Relaxed structures: P4/mmm Ba2Nb5O9(001) on P4mm BaTiO3(100)

1 cell of Ba2Nb5O9(001) on 1 of BaTiO3(100), with [010] along [010]; the film is strained by −3.1% and −4.6% in the plane and +2.8% along its normal. The learned potential PET-MAD placed the film on the substrate, for up to three pairs of terminations. DFT then relaxed up to 6 Å on each side of the interface, with the rest of the substrate held and the rest of the film rigid, and the same atoms of each slab alone.

The interface (Ba7Nb5O24Ti5), relaxed in r2SCAN+rVV10:
41
Lattice="3.9762 0 0 0 4.0379 0 0 0 44.8" pbc="T T F"
O 1.981 1.968 7.24
Ba 0.01 0.02 7.286
Ti 2.004 2.074 9.133
O 1.986 3.969 9.143
O 3.968 1.98 9.151
Ba 0.004 0.014 11.191
O 1.986 1.972 11.181
O 0 1.974 13.151
Ti 1.988 2.087 13.151
O 1.988 3.953 13.151
Ba 0 0.013 15.139
O 1.988 1.974 15.139
O 0 1.974 17.127
Ti 1.988 2.087 17.127
O 1.988 3.953 17.127
Ba 0 0.013 19.115
O 1.988 1.974 19.115
O 0.006 1.97 21.118
Ti 1.983 2.066 21.065
O 1.991 3.956 21.116
O 1.99 1.98 23.137
Ba 0 4.031 23.078
Ti 1.991 2.037 25.028
O 0.001 1.967 25.134
O 1.99 3.964 25.128
Ba 0.002 4.009 27.041
O 1.99 1.98 27.174
Nb 1.991 1.983 29.146
O 0.003 1.982 29.193
O 1.991 4.001 29.186
O 1.991 1.982 31.187
Ba 0.003 4.001 31.215
O 0.003 1.981 33.27
O 1.991 4 33.274
Nb 1.991 1.982 33.352
O 0.005 3.999 35.298
Nb 0.005 1.98 35.453
Nb 1.993 3.992 35.46
Nb 1.994 1.987 37.449
O 0.004 1.982 37.562
O 1.992 4.003 37.553

The strained slab of P4/mmm Ba2Nb5O9(001) alone (Ba2Nb5O9), relaxed in r2SCAN+rVV10:
16
Lattice="3.9762 0 0 0 4.0379 0 0 0 24" pbc="T T F"
O 1.999 1.982 6.831
Ba 0.012 4.001 6.79
O 0.012 1.982 8.803
Nb 2 1.982 8.809
O 2 4.001 8.798
O 1.999 1.982 10.836
Ba 0.011 4.001 10.937
O 0.011 1.981 12.935
O 1.999 4 12.939
Nb 1.999 1.982 13.018
O 0.013 3.999 14.963
Nb 0.013 1.98 15.118
Nb 2.001 3.992 15.125
Nb 2.002 1.987 17.114
O 0.012 1.982 17.227
O 2 4.003 17.218

The interface (Ba7Nb5O24Ti5), relaxed in r2SCAN+rVV10:
41
Lattice="3.9762 0 0 0 4.0379 0 0 0 44.8" pbc="T T F"
O 0.096 1.929 7.173
O 2.035 3.887 7.195
Ti 1.912 2.096 7.305
Ba 3.957 0.009 9.106
O 2.011 1.966 9.185
O 0.048 1.962 11.173
Ti 1.919 2.101 11.19
O 2.007 3.935 11.175
Ba 0 0.013 13.159
O 1.988 1.974 13.159
O 0 1.974 15.146
Ti 1.988 2.087 15.146
O 1.988 3.953 15.146
Ba 0 0.013 17.135
O 1.988 1.974 17.135
O 0 1.974 19.123
Ti 1.988 2.087 19.123
O 1.988 3.953 19.123
Ba 0.001 0.008 21.099
O 1.988 1.977 21.115
O 3.973 1.975 23.113
Ti 1.993 2.068 23.097
O 1.987 3.961 23.112
Ba 0.001 4.028 25.042
O 1.987 1.984 25.083
O 0 1.998 27.178
Nb 1.988 1.996 27.208
O 1.988 4.015 27.177
Nb 0 1.998 29.302
O 0 4.016 29.344
Nb 1.988 4.018 29.299
Nb 1.988 1.997 31.378
O 0 1.998 31.454
O 1.988 4.016 31.452
Ba 0.001 4.017 33.44
O 1.987 1.996 33.575
O 0.001 1.996 35.612
Nb 1.988 1.996 35.589
O 1.988 4.014 35.614
O 1.986 1.993 37.628
Ba 0.005 4.015 37.59

The strained slab of P4/mmm Ba2Nb5O9(001) alone (Ba2Nb5O9), relaxed in r2SCAN+rVV10:
16
Lattice="3.9762 0 0 0 4.0379 0 0 0 24" pbc="T T F"
O 0.001 1.997 6.773
Nb 1.989 1.996 6.837
O 1.988 4.015 6.779
Nb 0.001 1.995 8.864
Nb 1.989 4.014 8.858
O 0.001 4.015 8.996
O 0.001 1.996 11.039
Nb 1.989 1.996 10.986
O 1.989 4.015 11.04
Ba 0.002 4.015 13.036
O 1.988 1.995 13.171
O 0.002 1.994 15.207
Nb 1.989 1.994 15.185
O 1.989 4.012 15.21
O 1.986 1.991 17.223
Ba 0.006 4.013 17.186

The interface (Ba7Nb5O24Ti5), relaxed in r2SCAN+rVV10:
41
Lattice="3.9762 0 0 0 4.0379 0 0 0 44.8" pbc="T T F"
Ba 0.01 0.02 7.213
O 1.981 1.968 7.168
O 3.968 1.98 9.079
Ti 2.004 2.074 9.061
O 1.986 3.969 9.071
Ba 0.004 0.014 11.119
O 1.986 1.972 11.108
O 0 1.974 13.079
Ti 1.988 2.087 13.079
O 1.988 3.953 13.079
Ba 0 0.013 15.067
O 1.988 1.974 15.067
O 0 1.974 17.055
Ti 1.988 2.087 17.055
O 1.988 3.953 17.055
Ba 0 0.013 19.043
O 1.988 1.974 19.043
O 3.936 1.969 21.034
Ti 2.037 2.082 21.02
O 1.972 3.948 21.037
O 1.954 1.984 23.023
Ba 0.016 4.026 23.043
Ti 2.094 1.993 24.951
O 3.873 1.996 24.953
O 1.916 4.014 25.051
O 1.871 1.996 27.133
Nb 1.848 4.014 27.171
O 3.84 4.015 27.233
Nb 1.848 1.995 29.266
O 3.836 1.996 29.328
Nb 3.836 4.015 29.303
O 1.845 1.996 31.43
Nb 1.847 4.015 31.361
O 3.836 4.015 31.463
Ba 3.835 1.996 33.436
O 1.845 4.014 33.572
O 1.846 1.994 35.61
Nb 1.846 4.013 35.585
O 3.835 4.013 35.608
Ba 3.839 1.994 37.587
O 1.843 4.011 37.624
